Relaxed structures from a DFT study of a Si dangling bond (backed by two Ge and one O) near the interface of HfO2/SiO2 on Si0.75Ge0.25(001) strained to Si

They can include metastable forms and reference structures, such as a clean host or a free molecule. Learned potentials proposed many of the starting structures, and made any amorphous part.

A reaction's end (FGe22H5Hf33O131Si100), relaxed in HSE06:
292
Lattice="10.8885 0 0 0 10.8885 0 1.0626 -0.3853 38.1647" pbc="T T T"
O 2.74 8.249 0.014
O 2.843 2.727 0.093
O 8.256 8.151 0.139
Si 3.966 9.324 0.164
Si 9.447 9.252 0.234
Si 1.586 1.723 0.342
Si 4.029 3.837 0.253
F 5.587 10.76 0.28
Si 1.862 6.947 0.375
Si 7.177 6.97 0.408
Si 7.559 1.878 0.538
Si 9.176 3.617 0.519
Ge 2.796 0.002 1.506
Si 5.667 2.765 1.632
Si 0.154 8.082 1.563
Ge 5.493 8.133 1.568
Si 8.486 0.045 1.653
Si 3.016 5.439 1.682
Ge 0.059 2.725 1.788
Ge 8.268 5.394 1.768
Si 4.258 1.334 2.917
Ge 6.946 9.571 2.927
Ge 1.522 4.165 3.048
Si 9.743 6.77 3.029
Si 1.482 9.493 2.962
Si 4.293 6.776 3.105
Si 9.74 1.27 3.192
Si 6.884 4.082 3.157
Si 5.575 0.011 4.357
Ge 2.912 2.687 4.369
Si 8.317 2.696 4.435
Si 2.876 8.177 4.362
Ge 8.328 8.156 4.361
Si 0.163 5.48 4.463
Si 5.609 5.459 4.524
Si 0.232 10.812 4.474
Si 6.938 1.339 5.74
Si 1.557 1.334 5.813
Si 4.226 4.078 5.787
Si 9.698 4.07 5.797
Si 1.537 6.836 5.757
Si 6.994 6.813 5.84
Si 4.25 9.525 5.762
Si 9.699 9.501 5.772
Ge 8.322 -0.012 7.134
Ge 5.583 2.692 7.14
Si 2.937 0.015 7.168
Si 11.069 2.707 7.163
Ge 2.874 5.46 7.16
Si 8.373 5.455 7.176
Ge 11.031 8.128 7.166
Si 5.614 8.179 7.171
Si 9.704 1.35 8.525
Si 1.511 4.084 8.547
Ge 6.965 4.097 8.54
Si 4.281 6.8 8.546
Ge 1.535 9.545 8.54
Si 4.262 1.349 8.585
Si 9.691 6.779 8.599
Si 6.975 9.518 8.559
Si 5.662 0.011 9.931
Si 11.004 -0.017 9.906
Ge 8.329 2.682 9.948
Si 2.919 2.776 9.895
Si 5.599 5.45 9.939
Si 11.066 5.429 9.946
Si 8.329 8.168 9.937
Ge 2.929 8.155 9.955
Si 1.522 1.378 11.122
Si 9.674 4.097 11.28
Si 1.531 6.787 11.326
Si 6.953 6.812 11.276
Si 4.345 9.544 11.283
Si 9.665 9.526 11.346
Si 6.971 1.324 11.394
Si 4.279 4.096 11.351
Ge 2.93 0.092 12.498
Ge 11.029 2.64 12.538
Si 2.954 5.521 12.697
Ge 8.304 5.462 12.682
Ge 5.657 8.173 12.742
Si 11.066 8.165 12.673
Si 8.31 -0.042 12.791
Si 5.631 2.716 12.753
Ge 1.539 4.057 13.873
Si 1.618 9.578 13.866
Si 4.26 1.315 14.065
Si 9.741 1.3 14.059
Si 6.956 4.088 14.146
Si 9.713 6.836 14.067
Si 4.214 6.894 14.183
Ge 7.011 9.503 14.341
Si 2.616 2.488 15.221
Si 10.886 5.195 15.213
Si 0.524 0.163 15.288
Si 8.68 2.954 15.305
Si 3.236 8.755 15.337
Si 5.824 5.743 15.442
Si 5.03 10.4 15.382
Si 8.232 7.817 15.624
O 1.543 1.364 15.723
O 9.782 4.088 15.772
O 7.044 6.734 15.879
H 0.755 5.799 16.327
O 3.043 3.285 16.569
O 8.147 2.192 16.65
O 11.177 10.239 16.699
H 5.265 -0.061 16.791
O 2.462 8.646 16.814
O 5.116 5.384 16.867
O 8.883 8.054 17.12
Si 1.265 9.359 17.667
Si 2.58 3.371 18.112
O 6.464 3.532 18.071
Si 7.854 2.708 18.152
O 1.062 3.974 18.23
O 10.034 5.907 18.169
Si 5.306 4.637 18.275
Si 9.781 7.494 18.356
O 11.209 8.248 18.366
O 9.219 3.466 18.632
O 2.661 1.897 18.74
O 3.817 4.205 18.78
Si 10.496 4.481 18.802
O 1.95 10.258 18.827
O 7.471 1.487 19.114
O 5.933 5.563 19.449
Si 2.05 0.747 19.673
O 9.016 7.744 19.793
O 11.437 1.254 20.048
O 6.66 10.072 20.136
Si 7.526 0.544 20.408
O 10.71 4.707 20.375
O 9.116 0.247 20.621
O 2.914 0.574 21.022
Si 6.376 5.184 20.961
Si 10.382 1.022 21.219
O 7.817 4.533 21.247
Si 9.197 7.982 21.387
Hf 5.996 8.791 21.457
O 5.273 4.161 21.6
O 6.371 6.655 21.665
O 7.059 1.213 21.793
O 3.245 5.763 21.837
O 10.355 8.94 21.782
Hf 9.707 4.457 21.986
O 4.153 8.231 22.049
O 10.029 2.407 22.062
O 9.316 6.569 22.233
O 7.849 8.551 22.203
O 2.849 3.151 22.334
O 1.558 7.708 22.318
Si 3.884 4.373 22.358
O 11.041 0.276 22.5
Si 3.017 7.192 22.538
O 5.416 10.256 22.739
Hf 3.132 1.037 22.928
O 11.273 4.802 23.311
Hf 0.7 9.238 23.294
O 2.597 9.963 23.448
Hf 7.575 6.631 23.486
Hf 6.578 0.848 23.682
O 4.887 1.933 23.734
O 1.586 1.82 23.882
O 3.839 4.602 24.013
O 6.468 5.007 23.992
Hf 10.437 1.545 24.113
O 8.852 4.864 24.111
O 8.406 1.983 24.166
O 3.349 7.213 24.211
O 5.879 7.605 24.211
Hf 1.842 3.831 24.336
Hf 4.446 9.195 24.29
O 11.461 7.832 24.827
Hf 10.425 6.035 24.887
O 8.726 7.439 24.943
O 10.645 10.615 24.901
O 6.224 10.155 25.055
O 3.717 0.328 25.238
Hf 7.498 3.607 25.179
Hf 5.041 5.917 25.155
O 11.008 3.063 25.423
O 1.376 5.486 25.614
O 6.573 1.678 25.687
Hf 4.537 2.187 25.866
O 2.715 3.008 26.054
O 5.584 4.007 26.101
Hf 2.156 7.318 26.172
O 3.711 8.773 26.19
O 6.7 6.27 26.495
O 3.755 6.028 26.672
O 8.616 9.767 26.684
O 9.791 6.001 26.766
Hf 6.833 -0.242 26.914
Hf 8.307 7.58 26.943
O 1.466 0.773 27.026
O 1.289 9.122 27.039
Hf 10.535 10.427 26.952
O 7.989 3.755 27.073
Hf 3.028 10.469 27.078
O 9.939 1.455 27.21
Hf 0.947 2.712 27.321
O 4.698 0.904 27.514
O 6.51 8.829 27.728
Hf 6.517 4.922 28.063
O 1.943 6.9 28.229
O 9.983 7.936 28.183
O 7.268 1.141 28.344
O 10.395 3.916 28.36
Hf 8.881 2.501 28.539
O 2.251 3.792 28.482
O 4.915 3.688 28.646
Hf 3.387 5.477 28.655
O 8.034 6.175 28.709
Hf 9.968 5.862 28.907
O 5.225 6.406 29.01
O 2.787 9.71 29.042
O 10.635 10.329 29.035
Hf 0.841 8.51 29.141
Hf 5.605 1.883 29.365
O 0.939 1.872 29.523
O 7.308 3.466 29.572
Hf 5.781 8.341 29.558
O 5.412 10.484 29.818
O 3.742 1.508 30.064
O 11.074 6.941 30.277
O 9.281 1.874 30.428
Hf 2.375 2.978 30.36
O 2.903 5.121 30.541
O 7.396 8.231 30.539
Hf 10.912 0.489 30.741
Hf 3.617 10.367 30.692
O 9.559 4.653 30.907
O 0.923 9.357 31.049
O 4.432 8.483 31.076
O 5.872 2.492 31.411
Hf 7.945 3.242 31.556
O 1.966 0.836 31.766
O 1.082 3.688 31.82
Si 10.603 4.5 32.118
Si 7.733 8.415 32.105
O 3.529 3.393 32.217
O 7.09 4.925 32.235
Hf 11.177 7.873 32.314
O 9.901 0.099 32.433
O 9.19 7.85 32.361
O 2.419 7.224 32.458
O 7.487 9.957 32.497
Hf 2.535 5.19 32.62
Si 4.844 2.602 32.677
O 7.837 1.713 32.804
O 11.264 5.813 32.769
O 6.527 7.593 32.915
O 3.237 9.838 32.88
O 4.265 1.125 33.044
Si 8.438 0.254 33.085
O 4.756 5.957 33.1
Hf 4.087 7.953 33.13
Si 2.761 0.473 33.159
O 9.795 3.59 33.225
Si 6.405 5.943 33.248
O 5.435 3.321 34.016
O 11.194 8.732 34.103
O 1.928 0.784 34.467
O 2.48 5.214 34.578
O 8.312 0.09 34.713
O 7.221 5.841 34.653
Si 10.025 3.454 34.882
O 3.502 7.595 35.039
O 11.54 2.897 35.224
O 8.834 2.532 35.432
O 9.678 4.928 35.413
O 9.287 7.464 35.414
O 3.501 2.519 35.492
Si 5.118 2.798 35.545
Si 10.778 8.142 35.538
Si 1.969 1.951 35.6
Si 8.515 6.058 35.622
Si 2.478 6.438 35.628
Si 7.838 1.285 35.68
O 6.234 1.595 35.657
O 11.869 7.002 35.869
H 4.716 8.656 36.221
O 5.338 9.2 36.729
O 5.431 3.771 36.813
O 10.819 9.187 36.808
O 1.85 1.26 37.052
O 2.808 5.809 37.092
O 7.897 5.941 37.111
O 8.144 0.82 37.213
H 10.716 3.657 37.356
H 7.2 -0.08 37.742

A reaction's end (FGe22H3Hf33O130Si100), relaxed in HSE06:
289
Lattice="10.8885 0 0 0 10.8885 0 1.0626 -0.3853 38.1647" pbc="T T T"
O 2.838 2.76 0.107
Si 4.044 3.852 0.237
O 8.312 8.131 0.155
Si 9.474 9.264 0.215
Si 1.589 1.748 0.337
Si 1.98 7.044 0.311
Si 4.042 9.37 0.331
Si 7.208 6.976 0.409
Si 7.498 1.8 0.505
Si 9.131 3.564 0.51
Si 0.234 8.13 1.516
Si 8.51 0.044 1.644
Ge 2.812 0.064 1.559
Si 5.671 2.767 1.622
Si 3.063 5.495 1.647
Ge 5.589 8.165 1.643
Ge 0.058 2.747 1.777
Ge 8.296 5.385 1.751
Si 4.291 1.37 2.95
Ge 1.551 4.205 3.006
Si 9.803 6.783 2.975
Si 1.512 9.512 2.981
Ge 7.014 9.61 2.977
Si 6.906 4.084 3.146
Si 4.327 6.793 3.119
Si 9.76 1.282 3.184
Si 5.607 0.035 4.38
Ge 2.926 2.73 4.364
Si 8.341 2.706 4.429
Si 0.195 5.5 4.442
Si 2.908 8.193 4.374
Ge 8.395 8.154 4.354
Si 5.643 5.465 4.523
Si 0.253 10.834 4.478
Si 1.582 1.361 5.808
Si 6.97 1.362 5.754
Si 4.25 4.099 5.79
Si 9.727 4.089 5.782
Si 1.561 6.848 5.756
Si 7.034 6.824 5.828
Si 4.28 9.542 5.771
Si 9.735 9.513 5.778
Ge 8.35 -0.001 7.136
Ge 5.605 2.711 7.145
Si 2.961 0.037 7.166
Si 0.203 2.727 7.159
Ge 2.899 5.477 7.162
Si 8.404 5.467 7.17
Ge 11.063 8.141 7.171
Si 5.651 8.19 7.166
Si 9.731 1.366 8.524
Si 1.535 4.099 8.546
Ge 6.992 4.115 8.539
Si 4.311 6.815 8.543
Ge 1.564 9.563 8.541
Si 4.286 1.365 8.586
Si 9.717 6.792 8.598
Si 7.002 9.53 8.56
Si 5.685 0.023 9.929
Si 11.029 -0.003 9.906
Ge 8.352 2.694 9.946
Si 2.941 2.789 9.896
Si 11.09 5.441 9.946
Si 5.624 5.464 9.939
Si 8.354 8.178 9.937
Ge 2.957 8.171 9.953
Si 1.545 1.391 11.123
Si 9.696 4.109 11.279
Si 1.555 6.8 11.322
Si 6.977 6.825 11.278
Si 9.688 9.538 11.345
Si 4.369 9.557 11.283
Si 6.993 1.336 11.393
Si 4.302 4.109 11.35
Ge 2.952 0.104 12.498
Ge 11.048 2.651 12.538
Si 2.974 5.532 12.695
Ge 8.325 5.472 12.683
Ge 5.678 8.184 12.742
Si 11.088 8.174 12.671
Si 8.33 -0.032 12.789
Si 5.651 2.726 12.753
Ge 1.558 4.069 13.872
Si 1.639 9.588 13.862
Si 4.28 1.326 14.068
Si 9.759 1.31 14.057
Si 6.975 4.098 14.147
Si 9.733 6.845 14.067
Si 4.233 6.905 14.181
Ge 7.03 9.514 14.341
Si 2.632 2.497 15.221
Si 10.904 5.203 15.214
Si 0.54 0.169 15.283
Si 8.697 2.96 15.307
Si 3.252 8.765 15.338
Si 5.838 5.751 15.442
Si 5.046 10.409 15.383
Si 8.248 7.826 15.622
O 1.559 1.37 15.715
O 9.8 4.095 15.769
O 7.06 6.743 15.873
H 0.773 5.807 16.329
O 8.162 2.194 16.648
O 3.049 3.291 16.571
O 11.19 10.243 16.691
H 5.282 -0.055 16.793
O 2.474 8.653 16.81
O 5.124 5.395 16.863
O 8.896 8.063 17.116
Si 1.276 9.364 17.665
Si 7.858 2.711 18.149
Si 2.584 3.377 18.114
O 6.468 3.536 18.05
O 1.065 3.981 18.23
O 10.042 5.912 18.165
Si 5.313 4.641 18.269
Si 9.791 7.499 18.356
O 11.22 8.252 18.361
O 9.221 3.473 18.627
O 2.663 1.904 18.742
O 3.823 4.211 18.775
Si 10.499 4.487 18.803
O 1.959 10.266 18.822
O 7.467 1.495 19.113
O 5.942 5.561 19.445
Si 2.053 0.752 19.675
O 9.021 7.747 19.788
O 11.438 1.254 20.045
O 6.656 10.074 20.131
Si 7.523 0.545 20.405
O 10.708 4.711 20.376
O 9.114 0.25 20.611
O 2.915 0.575 21.023
Si 6.373 5.184 20.962
Si 10.38 1.023 21.216
O 7.812 4.529 21.245
Si 9.192 7.983 21.385
Hf 5.99 8.794 21.454
O 5.266 4.163 21.594
O 6.367 6.656 21.66
O 7.056 1.21 21.791
O 3.237 5.762 21.832
O 10.35 8.941 21.779
Hf 9.702 4.457 21.988
O 4.146 8.228 22.04
O 10.024 2.407 22.058
O 9.308 6.568 22.228
O 7.843 8.553 22.197
O 2.844 3.149 22.331
O 1.551 7.708 22.313
Si 3.876 4.372 22.355
O 11.036 0.275 22.497
Si 3.01 7.191 22.533
O 5.409 10.255 22.736
Hf 3.127 1.036 22.933
O 11.268 4.802 23.31
Hf 0.693 9.236 23.293
O 2.59 9.96 23.444
Hf 7.568 6.632 23.485
Hf 6.571 0.847 23.683
O 4.882 1.933 23.733
O 1.577 1.819 23.88
O 3.831 4.602 24.009
O 6.461 5.007 23.987
Hf 10.429 1.542 24.112
O 8.845 4.863 24.106
O 8.398 1.982 24.162
O 3.342 7.213 24.205
O 5.872 7.606 24.207
Hf 1.835 3.829 24.337
Hf 4.438 9.194 24.288
O 11.454 7.827 24.822
Hf 10.416 6.031 24.889
O 8.719 7.436 24.942
O 10.635 10.611 24.896
O 6.214 10.154 25.054
O 3.706 0.328 25.23
Hf 7.49 3.606 25.177
Hf 5.034 5.916 25.152
O 10.998 3.062 25.42
O 1.368 5.483 25.614
O 6.566 1.676 25.685
Hf 4.529 2.184 25.867
O 2.706 3.004 26.051
O 5.576 4.005 26.093
Hf 2.149 7.314 26.172
O 3.702 8.771 26.187
O 6.691 6.265 26.49
O 3.746 6.024 26.669
O 8.604 9.763 26.681
O 9.781 5.994 26.766
Hf 6.82 -0.249 26.915
Hf 8.295 7.576 26.943
O 1.453 0.769 27.02
O 1.276 9.117 27.034
Hf 10.523 10.424 26.951
O 7.979 3.75 27.071
Hf 3.015 10.466 27.074
O 9.925 1.452 27.204
Hf 0.933 2.707 27.321
O 4.688 0.895 27.509
O 6.5 8.82 27.724
Hf 6.506 4.915 28.059
O 1.935 6.896 28.227
O 9.97 7.929 28.181
O 7.256 1.136 28.341
O 10.382 3.91 28.36
Hf 8.868 2.494 28.54
O 2.238 3.78 28.48
O 4.904 3.677 28.632
Hf 3.373 5.465 28.653
O 8.021 6.169 28.705
Hf 9.953 5.854 28.907
O 5.212 6.394 29.006
O 2.769 9.709 29.036
O 10.618 10.323 29.03
Hf 0.828 8.505 29.137
Hf 5.591 1.877 29.363
O 0.919 1.864 29.518
O 7.294 3.461 29.569
Hf 5.765 8.33 29.555
O 5.401 10.479 29.809
O 3.727 1.503 30.058
O 11.061 6.932 30.273
O 9.265 1.866 30.427
Hf 2.354 2.966 30.362
O 2.889 5.102 30.536
O 7.377 8.208 30.536
Hf 10.89 0.48 30.742
Hf 3.607 10.36 30.685
O 9.542 4.643 30.912
O 0.901 9.352 31.044
O 4.413 8.479 31.062
O 5.852 2.489 31.404
Hf 7.927 3.233 31.559
O 1.944 0.839 31.761
O 1.063 3.68 31.822
Si 10.583 4.488 32.126
Si 7.714 8.402 32.101
O 3.51 3.383 32.219
O 7.071 4.916 32.244
Hf 11.162 7.858 32.303
O 9.88 0.09 32.435
O 2.4 7.209 32.425
O 9.173 7.84 32.359
O 7.468 9.946 32.479
Hf 2.517 5.183 32.617
Si 4.828 2.592 32.672
O 7.815 1.698 32.79
O 11.242 5.804 32.773
O 6.51 7.583 32.916
O 3.211 9.834 32.862
O 4.248 1.114 33.037
Si 8.412 0.24 33.086
Si 2.741 0.468 33.15
O 4.732 5.949 33.105
Hf 4.058 7.949 33.132
O 9.774 3.578 33.232
Si 6.38 5.934 33.251
O 5.424 3.304 34.011
O 11.187 8.702 34.1
O 1.917 0.778 34.464
O 2.44 5.19 34.578
O 8.269 0.056 34.706
O 7.188 5.834 34.664
Si 9.983 3.42 34.891
O 3.416 7.597 34.983
O 11.509 2.875 35.237
O 8.797 2.486 35.419
O 9.63 4.894 35.434
O 9.264 7.447 35.412
O 3.486 2.517 35.496
Si 5.111 2.776 35.538
Si 10.757 8.12 35.531
Si 1.954 1.946 35.595
Si 8.487 6.045 35.624
Si 2.441 6.436 35.601
Si 7.808 1.224 35.718
O 6.203 1.562 35.663
O 11.826 6.965 35.889
O 5.436 3.763 36.798
O 10.813 9.187 36.786
O 1.859 1.249 37.053
O 2.846 5.863 37.072
O 7.871 5.969 37.123
O 8.132 0.776 37.224
F 5.775 9.576 37.174
H 10.686 3.61 37.354
O 3.997 7.908 38.022
